Relaxed structures: amorphous SiO2/HfO2 with an oxide layer of 75% Tc and 25% Ti

Each slab has the added oxide between SiO2 below and HfO2 above. Learned potentials melted, quenched and relaxed it. DFT then relaxed only its middle, for up to 12 steps.

A slab (Hf24O121Si24Tc6Ti2), relaxed in r2SCAN:
177
Lattice="10.5 0 0 0 10.5 0 0 0 31" pbc="T T F"
O 3.696 0.195 5.013
O 1.957 2.213 5.051
O 0.95 10.071 5.1
O 6.264 9.827 5.213
O 7.103 7.134 5.386
O 8.821 9.131 5.396
Si 2.177 0.62 5.473
O 6.562 4.452 5.481
O 9.173 5.46 5.477
O 1.336 4.87 5.567
O 0.394 7.495 5.728
O 3.919 3.954 5.825
Si 7.304 8.705 5.841
Si 5.102 0.3 5.869
Si 2.313 3.588 5.917
Si 7.601 5.665 5.923
Si 10.387 9.056 5.884
O 5.554 1.892 5.989
Si 0.138 5.901 6.078
Si 5.445 3.518 6.283
O 2.238 0.575 7.081
O 10.259 9.547 7.427
O 4.855 10.169 7.354
O 2.057 3.175 7.464
O 7.612 5.646 7.546
O 6.982 8.707 7.455
O 0.058 5.784 7.692
O 5.776 3.847 7.873
Si 1.889 1.726 8.149
O 2.357 6.804 8.181
Si 5.565 8.991 8.219
O 4.657 7.613 8.259
O 0.335 1.472 8.545
Si 6.919 4.729 8.677
Si 10.296 10.442 8.755
Si 1.1 6.057 8.872
O 8.752 0.257 9.214
O 8.117 3.763 9.288
Si 3.449 7.307 9.268
O 2.834 1.514 9.407
O 1.81 4.744 9.533
O 5.489 9.416 9.763
O 6.4 5.593 9.962
O 0.513 7.052 10.003
O 0.556 9.719 9.954
O 2.77 8.468 10.165
O 3.818 6.133 10.371
O 6.571 1.02 10.546
Si 8.158 0.717 10.634
Si 8.845 3.612 10.736
Si 2.954 4.816 10.689
Si 1.187 8.411 10.708
O 3.868 3.462 10.753
Si 3.176 1.984 10.897
O 10.419 3.862 10.949
Si 5.438 10.463 10.991
O 8.736 2.085 11.257
O 4.131 0.793 11.443
Si 7.031 5.899 11.429
O 7.508 7.452 11.495
O 8.189 4.791 11.649
O 8.423 9.976 11.66
O 1.843 2.195 11.822
Si 1.002 3.57 12.112
O 2.097 4.781 12.092
O 0.961 8.357 12.263
Si 7.421 8.878 12.261
O 5.932 9.543 12.252
O 6.091 2.552 12.745
O 6.151 5.71 12.819
O 0.238 3.494 13.554
O 7.809 8.645 13.836
Tc 5.842 2.234 14.374
O 0.242 5.952 14.416
O 8.472 4.725 14.456
Ti 6.774 5.314 14.466
O 4.345 1.511 14.599
Si 10.052 4.403 14.678
O 7.084 1.236 14.942
O 5.884 3.877 15.202
O 1.198 8.504 15.172
O 5.585 9.312 15.382
Ti 7.311 8.443 15.505
O 6.65 6.775 15.576
Tc 0.269 7.229 15.664
O 3.231 4.301 15.778
O 3.503 7.552 15.852
O 9.154 7.769 16.027
O 10.34 4.017 16.19
O 10.139 10.471 16.254
Tc 4.239 8.919 16.475
O 3.12 10.16 16.529
O 0.808 6.452 17.102
O 7.508 9.651 17.065
Tc 3.456 4.41 17.434
O 5.545 0.939 17.486
O 8.155 1.763 17.621
Tc 0.17 0.005 17.838
O 3.73 6.002 17.845
O 4.816 3.475 18.032
O 4.912 8.558 18.048
Tc 7.067 0.555 18.073
O 1.01 1.423 18.108
O 1.991 3.835 18.237
Hf 10.346 4.532 18.179
O 1.2 9.148 18.218
O 8.499 4.632 18.601
O 9.33 10.3 18.998
O 6.775 10.053 19.65
O 10.297 3.088 19.731
O 0.644 5.529 19.742
O 6.766 2.029 19.79
O 3.454 9.936 19.899
O 3.245 2.118 20.02
O 3.35 7.443 20.147
O 6.896 7.578 20.143
Hf 4.996 3.157 20.169
O 10.32 7.985 20.221
Hf 8.328 3.471 20.301
Hf 5.01 8.679 20.281
Hf 1.771 8.758 20.301
Hf 8.515 8.826 20.438
O 3.602 4.595 20.516
Hf 1.7 3.502 20.56
O 6.401 4.544 20.687
O 8.782 5.055 21.457
Hf 10.43 6.269 21.524
Hf 3.221 0.768 21.578
Hf 6.995 6.198 21.634
O 1.59 10.146 21.592
Hf 6.854 0.866 21.67
Hf 3.196 6.149 21.688
O 5.15 10.069 21.746
O 8.334 10.096 21.811
O 5.088 2.222 21.981
O 8.241 2.357 21.991
O 1.507 4.947 21.995
O 5.099 7.164 21.985
O 1.634 7.487 22.026
O 1.802 2.28 22.078
O 8.619 7.46 22.059
O 3.333 1.041 23.73
O 6.838 1.042 23.731
O 10.336 1.041 23.732
O 3.341 6.292 23.731
O 6.842 6.291 23.727
O 10.338 6.29 23.73
O 3.342 3.569 23.931
O 6.843 3.57 23.928
O 10.341 3.569 23.929
O 3.341 8.82 23.925
O 6.839 8.819 23.922
O 10.341 8.819 23.925
Hf 1.59 2.457 24.216
Hf 5.093 2.459 24.215
Hf 8.591 2.457 24.217
Hf 1.591 7.708 24.212
Hf 5.09 7.708 24.21
Hf 8.59 7.707 24.21
Hf 3.342 5.043 25.317
Hf 6.843 5.046 25.315
Hf 10.341 5.043 25.317
Hf 3.339 10.295 25.315
Hf 6.839 10.292 25.314
Hf 10.339 10.293 25.315
O 1.588 1.089 25.689
O 5.087 1.09 25.687
O 8.589 1.09 25.692
O 1.59 3.897 25.745
O 5.094 3.899 25.741
O 8.591 3.9 25.742
O 1.591 6.338 25.685
O 5.093 6.339 25.684
O 8.59 6.342 25.688
O 1.589 9.148 25.737
O 5.09 9.147 25.738
O 8.588 9.149 25.734

A slab (Hf24O121Si24Tc6Ti2), relaxed in r2SCAN:
177
Lattice="10.5 0 0 0 10.5 0 0 0 32" pbc="T T F"
O 8.274 3.358 5.434
O 6.327 1.685 5.516
O 5.627 4.313 5.75
O 10.084 5.055 5.844
O 4.597 10.316 5.876
O 1.891 0.118 5.975
Si 6.782 3.162 6.006
O 0.167 2.249 6.149
Si 9.652 3.538 6.29
O 1.067 7.062 6.296
O 9.02 7.674 6.316
O 9.786 10.264 6.276
Si 5.993 0.391 6.444
O 7.184 9.766 6.378
O 3.271 8.268 6.516
O 3.303 5.57 6.591
Si 3.222 9.884 6.596
Si 0.534 0.724 6.678
Si 10.114 6.482 6.654
Si 8.67 9.215 6.806
Si 4.653 4.762 7.016
Si 2.508 6.942 7.008
O 6.888 3.154 7.635
O 4.352 3.371 7.852
O 9.363 3.619 7.874
O 5.704 0.952 7.968
O 5.41 5.811 7.981
O 3.261 10.345 8.148
O 9.987 6.098 8.246
O 0.81 0.624 8.308
Si 5.638 2.513 8.441
O 8.748 9.251 8.428
O 2.224 7.022 8.601
Si 9.175 4.836 8.912
O 6.569 7.898 8.926
Si 2.168 0.381 9.197
O 7.698 5.417 9.176
Si 6.348 6.304 9.181
O 2.571 1.941 9.604
Si 7.689 8.868 9.581
O 2.88 4.624 9.786
O 5.882 2.708 10
Si 2.317 6.164 10.01
O 9.575 4.141 10.309
O 6.989 10.156 10.286
Si 2.691 3.206 10.593
O 0.823 5.943 10.642
O 5.642 6.061 10.603
O 2.204 10.146 10.617
O 8.395 8.005 10.772
O 3.123 6.893 11.165
Si 0.227 4.592 11.314
O 1.345 3.442 11.498
Si 5.522 2.754 11.579
O 3.902 2.866 11.633
O 4.705 9.767 11.59
Si 6.247 10.287 11.73
Si 3.117 9.95 11.951
O 6.145 1.357 12.199
Si 5.786 5.7 12.175
O 6.114 4.09 12.296
Si 7.998 7.875 12.336
O 2.44 8.626 12.58
O 10.039 5.044 12.73
O 7.077 6.59 12.695
O 7.156 9.267 12.704
O 9.613 2.056 12.938
Si 3.102 7.086 12.882
O 4.458 6.088 13.002
O 9.46 7.631 13.083
O 2.959 0.318 13.32
O 1.614 6.412 13.327
Si 0.025 6.438 13.39
O 3.475 7.818 14.461
Tc 9.776 2.442 14.561
Ti 2.637 9.398 14.582
O 0.825 3.013 14.882
O 0.813 9.057 14.938
O 8.654 3.621 14.998
O 10.259 6.21 15.076
O 4.452 1.706 15.448
O 9.462 0.921 15.565
O 6.031 6.742 15.601
O 6.005 9.5 15.699
O 8.537 8.122 15.92
Hf 9.994 9.616 16.178
Tc 6.719 8.092 16.3
O 2.948 10.048 16.299
O 7.04 1.734 16.535
Tc 9.861 6.175 16.782
Tc 5.274 1.765 16.891
O 8.368 5.523 17.075
O 0.559 5.056 17.387
O 4.855 3.201 17.645
O 10.153 7.563 17.808
O 0.745 9.875 17.753
O 4.803 0.442 17.926
Ti 8.307 1.462 17.906
O 9.669 2.652 17.861
O 6.507 8.011 17.974
O 8.782 10.174 17.982
Hf 2.701 10.139 18.201
O 3.383 8.245 18.799
Hf 0.313 3.762 19.047
O 2.663 1.434 19.071
O 7.256 1.789 19.287
O 4.289 5.724 19.287
Hf 10.051 9.199 19.393
O 9.475 4.883 19.807
O 0.222 1.967 20.063
Tc 3.64 7.039 20.075
O 1.349 9.315 20.234
O 1.872 3.898 20.445
O 1.994 6.679 20.503
O 8.939 7.89 20.637
O 4.98 3.278 20.695
O 9.368 10.468 20.715
Hf 3.173 2.178 20.83
O 4.959 7.982 20.856
Hf 6.424 1.855 21.124
O 4.636 0.686 21.266
Hf 8.873 5.987 21.33
O 8.548 2.345 21.531
Tc 10.147 1.766 21.706
O 6.999 5.486 21.739
O 1.805 1.048 21.834
O 6.975 0.148 22.035
O 3.719 5.877 21.989
Hf 1.885 4.918 22.243
Hf 5.317 4.583 22.258
O 0.036 5.674 22.292
Hf 8.585 9.366 22.284
Hf 5.241 9.459 22.266
Hf 1.521 9.636 22.259
O 0.296 3.119 22.606
O 3.273 3.35 22.71
O 3.3 8.835 22.702
O 6.509 2.983 22.775
O 6.897 8.304 22.775
O 10.402 8.488 22.775
O 10.135 0.492 22.924
O 1.611 4.428 24.402
O 5.112 4.433 24.404
O 8.603 4.433 24.404
O 1.611 9.677 24.398
O 5.112 9.681 24.399
O 8.602 9.682 24.399
O 1.614 1.902 24.593
O 5.116 1.904 24.599
O 8.613 1.906 24.597
O 1.613 7.151 24.595
O 5.114 7.154 24.599
O 8.612 7.154 24.597
Hf 3.364 3.018 24.884
Hf 6.863 3.022 24.888
Hf 10.364 3.017 24.885
Hf 3.365 8.266 24.882
Hf 6.863 8.271 24.885
Hf 10.364 8.266 24.881
Hf 1.614 0.43 25.98
Hf 5.114 0.431 25.984
Hf 8.612 0.432 25.983
Hf 1.614 5.681 25.985
Hf 5.114 5.682 25.989
Hf 8.612 5.683 25.988
O 3.363 1.577 26.411
O 6.865 1.579 26.411
O 10.365 1.577 26.41
O 3.363 4.386 26.358
O 6.861 4.389 26.366
O 10.362 4.387 26.356
O 3.363 6.829 26.412
O 6.865 6.83 26.413
O 10.364 6.829 26.411
O 3.363 9.636 26.353
O 6.862 9.638 26.361
O 10.361 9.636 26.35

A slab (Hf24O121Si24Tc6Ti2), relaxed in r2SCAN:
177
Lattice="10.5 0 0 0 10.5 0 0 0 32" pbc="T T F"
O 10.432 10.447 5.253
O 2.629 0.649 5.354
O 0.204 5.222 5.351
O 7.85 9.579 5.376
O 0.784 2.546 5.531
O 2.8 4.302 5.47
O 8.093 5.905 5.542
O 5.471 4.987 5.582
O 6.049 7.687 5.735
O 9.876 7.841 5.704
O 5.212 10.276 5.75
Si 1.084 0.961 5.834
Si 1.238 4.073 5.932
Si 9.383 9.387 5.946
Si 6.55 6.152 6.049
O 4.524 2.376 6.066
Si 9.622 6.257 6.051
Si 6.425 9.243 6.134
Si 4.026 0.804 6.222
Si 4.257 4.004 6.165
O 1.032 0.646 7.422
O 1.184 4.244 7.544
O 6.723 6.075 7.643
O 9.28 9.691 7.551
O 4.113 4.438 7.723
O 9.85 6.064 7.67
O 6.734 9.429 7.736
O 3.598 0.367 7.755
Si 2.177 0.593 8.544
Si 8.024 10.09 8.499
O 7.815 1.216 8.59
Si 0.467 5.274 8.564
O 5.628 2.714 8.869
Si 6.2 6.553 9.105
Si 4.695 4.012 9.176
O 1.599 6.26 9.165
O 2.24 1.966 9.335
O 5.061 7.735 9.345
O 1.414 10.007 9.528
Si 6.945 2.124 9.641
O 10.308 4.465 9.791
O 5.547 5.233 9.765
O 8.897 9.66 9.866
O 7.494 6.961 10.001
O 7.721 3.38 10.318
Si 0.039 9.527 10.286
O 3.668 3.717 10.39
O 0.375 7.985 10.643
Si 1.555 6.871 10.674
Si 2.627 2.543 10.789
O 6.605 1.11 10.884
Si 4.5 8.02 10.882
O 3.04 7.334 11.072
O 4.294 9.566 11.319
Si 0.279 4.33 11.351
O 1.344 3.144 11.533
Si 7.237 6.954 11.623
O 3.215 1.387 11.701
O 1.004 5.742 11.703
O 10.418 10.266 11.737
O 5.682 7.388 11.804
Si 7.89 3.924 11.858
O 7.384 5.427 12.138
O 9.473 3.935 12.208
O 8.236 7.992 12.358
Si 3.876 0.142 12.493
Si 6.646 1.312 12.51
O 7.048 2.869 12.78
Ti 9.08 9.581 12.754
O 5.256 0.788 13.11
O 7.823 0.402 13.222
O 2.927 10.059 13.64
O 4.709 7.952 13.997
O 1.036 4.812 14.263
O 9.704 9.6 14.4
O 1.985 7.392 14.497
Tc 1.086 6.112 15.313
O 7.058 7.339 15.3
O 6.378 9.773 15.373
O 9.881 6.583 15.51
Tc 5.429 8.232 15.479
Hf 2.291 9.354 15.456
O 3.66 2.075 15.642
Hf 8.27 10.488 15.559
O 7.61 1.967 15.91
O 8.781 4.264 16.241
O 4.067 9.284 16.244
O 1.653 0.415 16.403
O 4.735 4.305 16.631
O 4.939 6.925 16.587
Ti 8.424 7.197 16.583
O 1.855 5.514 16.675
O 8.414 8.963 16.775
O 9.454 0.977 16.946
O 1.295 8.097 16.876
Tc 4.193 2.68 17.093
Tc 8.663 2.836 17.115
O 5.446 1.663 17.662
O 7.336 6.314 17.818
O 10.257 2.924 17.929
Hf 0.76 1.029 18.008
O 2.749 2.387 18.125
Hf 5.315 5.726 18.248
O 9.647 7.216 18.224
Si 0.527 8.136 18.293
O 7.577 3.075 18.464
O 0.34 9.696 18.69
O 4.856 3.849 19.009
O 3.853 6.601 19.099
O 7.527 8.726 19.376
O 1.788 4.526 19.675
Hf 8.264 6.683 19.748
O 1.133 7.479 19.691
O 6.975 0.704 19.942
O 1.167 1.563 20.003
Hf 5.999 2.554 19.965
O 6.341 6.016 20.059
Hf 2.735 2.941 20.381
Hf 2.566 6.071 20.485
O 9.413 0.132 20.605
O 4.385 1.773 20.602
O 9.22 5.243 20.629
Tc 7.862 9.888 20.619
O 5.46 9.018 20.766
O 9.113 8.087 21.098
O 2.749 8.762 21.061
O 3.734 4.481 21.355
O 6.724 3.639 21.509
Hf 0.536 8.275 21.549
Hf 0.256 1.442 21.804
Hf 5.507 5.298 21.826
Tc 4.261 8.738 21.915
O 9.169 2.557 22.028
O 4.172 6.87 21.967
O 1.678 2.785 22.221
O 1.379 6.627 22.198
Hf 8.682 4.423 22.296
O 7.383 9.885 22.295
O 0.963 10.074 22.349
O 7.323 6.148 22.518
O 4.148 10.165 22.82
O 5.361 8.248 23.702
O 10.372 4.788 23.771
O 5.325 5.04 23.883
O 0.139 1.292 23.995
O 0.102 8.182 23.952
O 2.619 8.3 24.027
O 5.431 1.335 24.084
O 2.696 4.838 24.086
O 2.636 1.182 24.172
Hf 1.796 3.046 24.314
Hf 1.589 6.501 24.333
Hf 6.623 9.995 24.32
O 7.891 4.539 24.376
Hf 1.508 9.997 24.397
Hf 6.832 6.365 24.503
O 7.867 8.391 24.547
O 7.942 0.907 24.972
Hf 4.106 8.273 25.441
Hf 6.743 2.844 25.462
Hf 9.47 4.725 25.56
Hf 4.226 4.974 25.595
Hf 9.528 8.066 25.598
Hf 4.158 1.087 25.694
Hf 9.703 1.387 25.693
O 0.467 3.05 25.84
O 3.382 3.051 25.765
O 0.276 6.477 25.902
O 2.963 6.591 25.931
O 5.455 6.803 25.878
O 5.401 9.81 25.89
O 8.336 6.417 26.021
O 2.852 9.934 26.003
O 10.374 9.961 26.046
O 8.553 2.997 26.402
O 5.914 4.33 26.382
O 5.684 1.777 26.702

A slab (Hf24O121Si24Tc6Ti2), relaxed in r2SCAN:
177
Lattice="10.5 0 0 0 10.5 0 0 0 32" pbc="T T F"
O 8.019 7.15 5.458
O 6.321 9.27 5.564
O 5.318 6.712 5.71
O 8.17 0.663 5.914
O 4.869 4.063 5.851
Si 6.573 7.713 6.036
O 5.598 1.404 6.085
O 0.346 6.641 6.106
O 3.066 2.214 6.263
Si 6.651 0.181 6.35
O 2.818 5.676 6.357
O 0.367 1.914 6.502
Si 4.449 5.534 6.451
Si 9.285 6.987 6.497
Si 4.62 2.615 6.583
O 8.524 3.012 6.683
Si 9.27 1.555 6.779
O 1.88 10.378 6.829
Si 1.857 1.486 7.061
Si 1.638 6.504 7.107
O 9.398 8.479 7.149
O 8.886 5.684 7.379
O 2.342 7.92 7.427
O 6.735 7.722 7.656
Si 8.494 4.187 7.795
O 6.513 10.289 7.948
O 4.791 5.529 8.046
O 9.37 0.597 8.102
Si 1.972 9.331 8.062
O 4.869 2.918 8.185
Si 9.541 9.507 8.405
O 7.057 4.287 8.496
O 2.27 1.735 8.649
O 1.124 5.967 8.574
O 9.59 3.572 8.823
Si 5.484 4.293 8.84
Si 6.81 8.898 8.766
O 0.569 9.319 8.898
O 3.149 9.835 9.054
O 8.332 9.022 9.387
Si 2.887 0.763 9.809
O 5.708 8.993 9.902
Si 1.506 5.602 10.151
O 4.338 1.258 10.296
Si 9.466 3.915 10.423
O 5.457 4.261 10.452
O 2.961 4.896 10.512
O 0.435 4.539 10.764
O 8.408 5.038 10.915
O 6.458 6.801 10.881
O 1.569 7.031 10.92
O 8.857 2.56 11.119
O 1.968 0.662 11.18
Si 5.623 8.142 11.25
Si 4.169 4.431 11.485
O 4.063 7.883 11.477
Si 4.71 1.557 11.831
O 6.326 1.545 11.884
Ti 6.929 5.434 11.921
Si 2.589 7.573 12.076
O 4 2.989 12.194
Si 7.756 2.211 12.262
O 4.933 5.385 12.541
O 6.447 8.826 12.462
Si 2.37 0.072 12.674
O 2.07 8.987 12.658
O 3.975 0.462 12.801
O 7.287 3.608 13.004
O 2.733 6.432 13.19
O 8.54 1.263 13.285
O 7.314 6.138 13.584
O 1.586 0.622 14
Hf 6.979 8.261 14.242
Ti 4.216 6.221 14.365
O 5.144 7.734 14.601
O 9.268 7.858 14.573
Si 8.351 0.888 14.851
Hf 7.113 4.309 14.911
O 7.383 10.087 14.942
O 5.281 4.848 15.07
Si 0.911 0.13 15.421
O 9.81 0.409 15.366
O 7.797 2.271 15.588
O 8.877 5.25 15.601
O 3.038 6.668 15.689
O 1.3 9.073 15.701
Tc 9.201 6.941 16.024
O 7.419 7.285 16.343
O 0.352 6.533 16.558
O 1.403 0.861 16.782
Hf 2.02 7.693 16.868
O 6.984 4.188 17.028
O 4.354 1.026 17.198
O 1.868 3.398 17.359
O 9.299 8.081 17.546
O 6.333 9.599 17.472
O 9.632 2.522 17.552
Tc 7.953 2.945 17.848
O 3.528 8.957 17.78
O 2.975 5.95 17.965
Tc 4.78 10.154 18.032
O 7.053 1.577 18.217
Tc 2.888 4.297 18.386
Hf 0.698 1.385 18.532
O 4.443 3.68 18.542
Hf 7.615 8.313 18.593
O 5.991 7.322 19.016
O 1.265 7.594 19.19
O 0.001 10.203 19.176
O 8.148 3.771 19.351
O 8.444 6.532 19.615
O 2.299 1.482 19.744
O 4.959 10.473 19.701
O 2.07 4.314 19.923
O 7.863 9.587 20.153
O 9.892 1.879 20.358
O 3.223 6.621 20.583
O 6.472 5.117 20.71
Hf 5.2 6.91 20.768
O 10.016 4.688 20.891
Tc 8.394 5.323 20.872
Tc 1.54 7.769 20.875
O 6.314 1.936 21.016
Hf 9.653 10.376 20.973
O 2.552 9.072 21.128
O 10.498 8.477 21.365
Hf 2.723 1.575 21.642
O 3.986 3.228 21.632
O 5.625 8.558 21.573
Hf 6.289 10.483 21.618
Hf 2.797 4.888 21.816
Hf 6.005 3.547 21.972
O 8.114 3.705 22.042
Hf 10.032 2.814 22.081
O 1.28 6.353 22.122
O 0.812 0.831 22.249
O 1.448 3.3 22.151
O 8.269 6.372 22.228
O 8.192 0.626 22.298
O 4.447 0.666 22.319
O 4.647 5.622 22.366
O 2.819 4.624 23.947
O 6.314 4.626 23.95
O 9.824 4.628 23.949
O 2.814 9.876 23.942
O 6.324 9.877 23.943
O 9.819 9.878 23.942
O 2.823 1.904 24.13
O 6.317 1.904 24.135
O 9.82 1.904 24.136
O 2.82 7.15 24.14
O 6.319 7.152 24.137
O 9.817 7.153 24.138
Hf 1.071 0.785 24.422
Hf 4.569 0.786 24.421
Hf 8.069 0.787 24.424
Hf 1.068 6.034 24.432
Hf 4.569 6.033 24.432
Hf 8.068 6.036 24.429
Hf 2.822 3.368 25.528
Hf 6.318 3.369 25.53
Hf 9.822 3.369 25.529
Hf 2.819 8.62 25.527
Hf 6.32 8.621 25.526
Hf 9.819 8.624 25.527
O 1.073 2.219 25.949
O 1.074 4.662 25.906
O 4.565 4.66 25.906
O 8.069 4.663 25.9
O 1.068 9.914 25.897
O 4.567 9.91 25.889
O 8.071 9.916 25.898
O 4.569 2.216 25.955
O 8.069 2.222 25.951
O 1.067 7.472 25.955
O 4.571 7.47 25.958
O 8.068 7.473 25.955

A slab (Hf24O121Si24Tc6Ti2), relaxed in r2SCAN:
177
Lattice="10.5 0 0 0 10.5 0 0 0 32" pbc="T T F"
O 5.676 0.878 5.352
O 5.989 3.707 5.484
O 4.788 8.552 5.567
O 7.83 5.786 5.759
O 5.156 6.067 6.114
Si 5.959 2.256 6.234
O -0.001 6.681 6.207
O 2.629 6.923 6.246
Si 5.198 10.013 6.171
Si 6.423 5.077 6.26
Si 4.192 7.309 6.474
O 2.158 2.069 6.628
O 1.403 4.589 6.623
Si 8.938 6.659 6.614
O 8.448 8.192 6.607
O 8.978 0.225 6.842
O 3.774 10.405 6.84
O 7.445 2.252 6.857
Si 1.363 6.176 6.946
O 10.113 2.678 7.15
O 6.44 9.789 7.192
O 4.737 2.256 7.334
Si 1.163 3.161 7.31
Si 3.377 1.341 7.424
Si 8.029 9.513 7.4
Si 8.837 1.728 7.454
O 6.666 4.734 7.854
O 8.926 6.031 8.125
O 4.245 7.67 8.071
O 1.363 6.406 8.574
O 6.693 7.176 8.695
Si 7.486 5.762 8.808
O 2.813 1.052 8.921
O 1.645 3.34 8.865
O 8.263 9.516 9.01
O 8.643 1.626 9.062
Si 5.213 7.354 9.312
Si 1.373 4.913 9.56
O 4.87 5.827 9.816
Si 8.543 0.295 10.016
O 7.656 5.37 10.345
Si 2.724 0.986 10.49
O 0.092 4.818 10.564
O 2.554 5.074 10.62
O 5.207 8.202 10.709
O 9.896 0.049 10.871
O 1.974 10.146 10.999
O 7.319 0.546 11.059
O 4.189 1.166 11.148
O 1.836 2.228 11.059
Si 4.071 5.183 11.061
O 4.681 3.768 11.495
Si 8.037 6.069 11.748
O 9.003 7.387 11.702
Si 0.615 10.289 11.901
Si 5.288 7.408 12.146
Si 4.495 2.334 12.24
Si 10.483 4.85 12.212
O 4.127 6.299 12.259
O 6.679 6.644 12.427
Si 7.367 1.294 12.523
O 8.883 4.95 12.56
Si 1.634 2.339 12.664
O 0.423 8.913 12.696
O 0.595 6.257 12.793
O 5.877 1.861 12.909
O 8.629 2.058 12.93
Si 10.113 7.558 12.903
O 0.895 0.942 13.035
O 0.778 3.667 12.972
O 3.183 2.43 13.244
O 5.076 8.516 13.352
O 7.322 10.305 13.517
O 5.401 4.347 14.193
O 9.386 7.594 14.358
Tc 6.125 9.479 14.494
O 5.177 0.083 15.299
O 2.813 4.843 15.341
Tc 4.595 4.74 15.612
O 6.94 8.533 15.594
O 10.026 5.12 16.004
Ti 9.763 6.929 16.033
O 5.166 6.233 16.162
O 1.067 7.011 16.277
Ti 1.3 5.225 16.433
O 7.646 2.293 16.613
O 4.918 3.561 16.786
O 1.972 2.67 16.979
O 9.035 7.423 17.608
O 5.097 8.873 17.677
O 7.266 4.903 17.794
Tc 7.977 3.271 17.919
O 9.631 3.354 18.116
O 2.793 0.399 18.243
O 1.551 5.08 18.188
O 5.592 0.88 18.302
O 0.376 9.612 18.424
Tc 2.345 1.997 18.48
O 7.689 9.711 18.625
O 2.632 7.99 18.768
Tc 5.953 9.813 18.766
O 4.385 5.63 19.179
O 7.268 2.666 19.405
O 3.624 2.821 19.359
O 6.575 7.615 19.432
O 0.96 2.032 19.545
Hf 6.332 5.71 19.461
Hf 8.598 7.806 19.508
Tc 1.25 8.703 19.519
Hf 2.574 5.938 19.663
O 0.353 7.236 19.812
O 8.271 6.002 20.444
O 5.366 9.779 20.486
O 1.829 9.723 20.818
O 9.314 9.076 20.856
O 2.024 4.364 21.013
O 5.835 4.517 21.09
O 9.215 3.596 21.275
O 2.597 6.86 21.421
Hf 7.266 2.689 21.548
Hf 0.523 2.797 21.538
Hf 3.968 3.128 21.47
O 8.049 1.01 21.841
O 5.414 1.937 21.817
O 2.536 1.872 22.042
O 5.185 7.335 22.152
O 0.15 1.071 22.374
Hf 5.519 9.209 22.387
Hf 9.029 5.365 22.504
O 0.126 6.467 22.588
Hf 9.14 10.045 22.565
Hf 1.865 5.62 22.746
Hf 1.954 0.01 22.77
Hf 5.84 5.634 22.847
O 7.55 6.504 23.017
O 3.885 4.396 23.072
O 7.348 3.928 23.177
O 0.494 3.977 23.178
O 7.348 9.239 23.186
O 3.721 9.521 23.162
O 0.462 9.258 23.258
O 2.109 0.019 24.847
O 5.609 0.023 24.848
O 9.102 0.024 24.849
O 2.11 5.269 24.847
O 5.608 5.272 24.846
O 9.101 5.273 24.847
O 2.114 2.743 25.039
O 5.614 2.746 25.044
O 9.113 2.747 25.044
O 2.115 7.994 25.04
O 5.615 7.996 25.045
O 9.113 7.998 25.044
Hf 0.364 3.86 25.331
Hf 3.864 3.861 25.331
Hf 7.362 3.863 25.334
Hf 0.364 9.11 25.331
Hf 3.865 9.11 25.332
Hf 7.363 9.113 25.336
Hf 2.114 1.274 26.431
Hf 5.614 1.275 26.434
Hf 9.113 1.277 26.433
Hf 2.114 6.523 26.429
Hf 5.614 6.523 26.433
Hf 9.113 6.526 26.432
O 0.36 5.23 26.799
O 3.863 5.229 26.802
O 7.359 5.233 26.806
O 0.36 10.481 26.801
O 3.864 10.48 26.804
O 7.359 10.484 26.808
O 0.366 2.422 26.857
O 3.862 2.422 26.858
O 7.365 2.425 26.86
O 0.366 7.671 26.857
O 3.863 7.671 26.858
O 7.365 7.674 26.86
